Relaxed point defects in GaSe2 (P-1)

Each is one defect in a periodic cell, named by the atoms that it adds and removes. Nearby atoms may have rearranged, and its site needn't be the most stable one. Unless it was free, the lattice is the bulk crystal's, which may come from another functional.

As in place of one Se atom (AsGa16Se31, charge -1), loosely relaxed in r2SCAN+rVV10:
48
Lattice="-3.8043 6.7327 -7.5025 -8.5659 -2.0747 7.5798 -2.5303 8.6986 7.7775" pbc="T T T"
Se -5.741 7.177 -4.709
Se -2.866 4.349 -2.6
Ga -5.884 8.286 -2.456
Se -0.766 1.591 -0.651
Se -9.385 6.695 -0.686
Se -5.512 6.728 -0.709
Se -6.27 11.997 -0.394
Se -7.497 3.153 0.7
Se -8.623 8.405 0.814
Se -4.701 8.446 0.761
Se -3.352 3.701 0.889
Ga -3.816 1.448 1.459
Ga -7.567 1.744 2.562
Ga -12.565 6.824 2.607
Ga -8.505 6.873 2.56
Ga -4.543 7.03 2.618
Se -5.568 0.368 2.837
Se -10.499 5.383 2.76
Se -6.451 5.472 2.921
Ga -9.08 12.036 2.884
Ga -5.371 12.217 2.854
Se -11.077 10.58 3.045
Se -2.418 5.783 3.084
Se -7.138 10.543 3.111
Se -7.706 2.717 4.825
Se -8.615 7.821 4.803
Se -12.451 7.706 4.931
Se -4.641 8.08 4.852
Ga -5.526 1.5 5.037
Se -3.835 3.142 5.028
Ga -9.365 0.928 5.07
Ga -10.492 6.238 5.11
Ga -6.53 6.531 5.224
Se -9.065 12.897 5.218
Ga -2.562 6.758 5.314
Ga -11.095 11.503 5.332
Ga -7.118 11.306 5.61
Se -10.169 4.887 7.007
Se -6.36 5.111 7.087
Se -7.119 9.44 7.084
Se -10.95 10.063 7.155
As -9.491 1.531 8.244
Se -9.414 6.717 8.377
Se -5.461 6.78 8.563
Se -14.021 11.656 8.664
Ga -9.231 5.382 10.299
Se -11.871 8.756 10.525
Se -9.238 6.301 12.628

As in place of one Se atom (AsGa16Se31, charge +1), loosely relaxed in r2SCAN+rVV10:
48
Lattice="-3.8043 6.7327 -7.5025 -8.5659 -2.0747 7.5798 -2.5303 8.6986 7.7775" pbc="T T T"
Se -5.589 7.134 -4.641
Se -2.849 4.584 -2.703
Ga -5.635 8.132 -2.366
Se -9.358 6.446 -0.672
Se -5.59 6.752 -0.496
Se -6.257 11.932 -0.455
Se -7.55 3.177 0.673
Se -3.543 3.426 0.787
Se -9.566 8.274 0.801
Se -4.848 8.631 0.804
Ga -7.54 1.783 2.54
Ga -3.699 1.937 2.604
Ga -8.637 6.937 2.647
Ga -4.607 7.227 2.641
Se -5.542 0.323 2.734
Ga -12.325 6.671 2.71
Ga -9.188 12.151 2.738
Se -6.538 5.642 2.768
Ga -5.348 12.332 2.766
Se -2.629 5.732 2.886
Se -10.336 5.213 2.957
Se -11.051 10.516 2.965
Se -7.188 10.706 3.036
Se -7.58 2.722 4.845
Se -3.806 2.874 4.894
Se -8.58 7.907 4.916
Se -4.661 8.078 4.95
Ga -5.618 1.232 5.026
Se -12.377 7.689 4.985
Ga -9.411 1.08 5.075
Ga -6.55 6.478 5.132
Se -9.271 13.044 5.072
Ga -10.393 6.245 5.229
Ga -2.662 6.617 5.213
Ga -11.105 11.388 5.291
Ga -7.229 11.665 5.324
Se -9.046 -0.364 6.906
Se -6.364 5.058 6.98
Se -10.267 4.831 7.069
Se -10.822 10.001 7.137
Se -6.723 10.296 7.166
As -8.601 1.439 8.323
Se -9.444 6.651 8.405
Se -5.542 6.829 8.384
Se -14.007 11.662 8.487
Ga -9.272 5.224 10.231
Se -11.891 8.834 10.569
Se -9.299 6.106 12.535

As in place of one Se atom (AsGa16Se31, atomic moments summing to 0.5 μB), relaxed in r2SCAN+rVV10:
48
Lattice="-3.8043 6.7327 -7.5025 -8.5659 -2.0747 7.5798 -2.5303 8.6986 7.7775" pbc="T T T"
Se -5.542 7.204 -4.669
Se -2.894 4.567 -2.724
Ga -5.602 8.15 -2.384
Se -9.323 6.501 -0.592
Se -5.53 6.733 -0.534
Se -6.281 11.932 -0.45
Se -7.66 3.177 0.712
Se -3.787 3.377 0.757
Se -8.711 8.34 0.822
Se -4.743 8.547 0.829
Ga -7.566 1.749 2.55
Ga -3.715 1.922 2.593
Ga -12.285 6.82 2.62
Ga -8.447 6.911 2.656
Ga -4.581 7.115 2.655
Se -5.566 0.3 2.779
Ga -9.223 12.163 2.756
Ga -5.375 12.331 2.752
Se -10.296 5.308 2.896
Se -6.431 5.485 2.875
Se -2.563 5.678 2.907
Se -11.07 10.534 2.999
Se -7.225 10.709 3.013
Se -7.636 2.668 4.849
Se -3.81 2.86 4.883
Se -8.493 7.862 4.946
Se -4.649 8.039 4.945
Se -12.342 7.707 4.98
Ga -9.472 1.02 5.075
Ga -5.64 1.216 5.083
Se -9.292 13.095 5.06
Ga -10.362 6.248 5.185
Ga -6.495 6.41 5.185
Ga -2.636 6.613 5.208
Ga -11.14 11.464 5.291
Ga -7.284 11.662 5.303
Se -9.283 -0.378 6.928
Se -10.226 4.832 7.032
Se -6.348 5.009 7.045
Se -10.955 10.046 7.129
Se -7.042 10.255 7.153
As -8.677 1.525 8.228
Se -9.427 6.643 8.392
Se -5.562 6.832 8.401
Se -14.071 11.68 8.493
Ga -9.278 5.232 10.24
Se -11.939 8.81 10.543
Se -9.348 6.167 12.54

One interstitial H atom (Ga16HSe32, charge +1), loosely relaxed in r2SCAN+rVV10:
49
Lattice="-3.8043 6.7327 -7.5025 -8.5659 -2.0747 7.5798 -2.5303 8.6986 7.7775" pbc="T T T"
Se -5.588 7.201 -4.682
Se -2.961 4.604 -2.729
Ga -5.641 8.165 -2.384
Se -0.888 1.611 -0.732
Se -9.394 6.734 -0.455
Se -5.554 6.746 -0.543
Se -6.321 11.965 -0.457
Se -7.705 3.185 0.712
Se -3.829 3.386 0.731
Se -4.759 8.569 0.811
Se -8.519 8.512 0.901
Ga -7.629 1.77 2.557
Ga -3.761 1.967 2.574
Ga -12.282 6.674 2.691
Ga -8.396 7.021 2.716
Ga -4.577 7.152 2.651
Ga -5.435 12.374 2.738
Se -5.602 0.34 2.846
Ga -9.284 12.19 2.764
Se -10.23 5.354 2.893
Se -6.435 5.538 2.92
Se -2.573 5.717 2.895
Se -11.119 10.553 2.986
Se -7.277 10.751 3.007
Se -7.73 2.703 4.877
Se -3.816 2.924 4.872
Se -12.366 7.72 4.914
Ga -9.569 1.042 5.044
Se -8.501 7.935 5.002
Se -4.643 8.09 4.954
Ga -5.685 1.368 5.077
Se -9.355 13.118 5.07
Ga -10.335 6.298 5.21
Ga -6.496 6.477 5.227
Ga -2.639 6.646 5.2
Ga -11.19 11.47 5.293
Ga -7.349 11.686 5.31
Se -10.249 4.881 7.053
Se -6.386 5.056 7.065
Se -11.016 10.059 7.137
Se -7.163 10.268 7.15
H -7.087 0.66 7.641
Se -8.561 1.3 8.212
Se -9.468 6.702 8.412
Se -5.599 6.874 8.423
Se -14.101 11.715 8.474
Ga -9.299 5.285 10.251
Se -11.998 8.837 10.533
Se -9.367 6.204 12.557

One interstitial H atom (Ga16HSe32, charge -1), loosely relaxed in r2SCAN+rVV10:
49
Lattice="-3.8043 6.7327 -7.5025 -8.5659 -2.0747 7.5798 -2.5303 8.6986 7.7775" pbc="T T T"
Se -5.544 7.3 -4.651
Se -6.669 4.466 -2.671
Se -2.684 4.395 -2.561
Ga -5.502 8.399 -2.423
Se -0.7 0.98 -0.712
Se -5.527 6.835 -0.676
Se -9.336 6.545 -0.56
Se -6.313 12.075 -0.38
Se -3.759 3.334 0.719
Se -8.618 8.403 0.782
Se -4.682 8.549 0.795
Se -7.65 3.095 0.868
Ga -12.441 6.357 1.526
Ga -7.668 1.527 2.611
Ga -3.754 1.933 2.593
Ga -8.49 6.956 2.633
Ga -4.623 7.071 2.588
Se -5.516 0.249 2.798
Se -10.454 5.478 2.773
Se -6.525 5.462 2.836
Ga -9.161 12.252 2.792
Ga -5.134 12.149 2.883
Se -2.58 5.699 2.993
Se -7.199 10.751 3.046
Se -10.963 10.599 3.09
Se -3.854 2.927 4.848
Se -4.76 8.041 4.828
Se -7.636 2.539 4.889
Se -8.525 7.885 4.905
Ga -5.586 1.209 5.063
Ga -10.588 6.472 5.087
Se -12.397 7.994 5.088
Ga -6.557 6.392 5.15
Ga -2.657 6.78 5.273
Ga -7.226 11.669 5.328
Ga -11.075 11.544 5.356
Ga -9.301 1.147 6.1
Se -10.232 4.9 6.828
Se -6.306 5.034 7.043
Se -11.024 10.08 7.165
Se -7.123 10.222 7.153
H -7.279 2.059 8.241
Se -9.387 6.574 8.324
Se -8.788 2.023 8.417
Se -5.574 6.88 8.403
Se -14.006 11.645 8.712
Ga -9.252 5.174 10.201
Se -11.875 8.554 10.463
Se -9.303 6.215 12.469
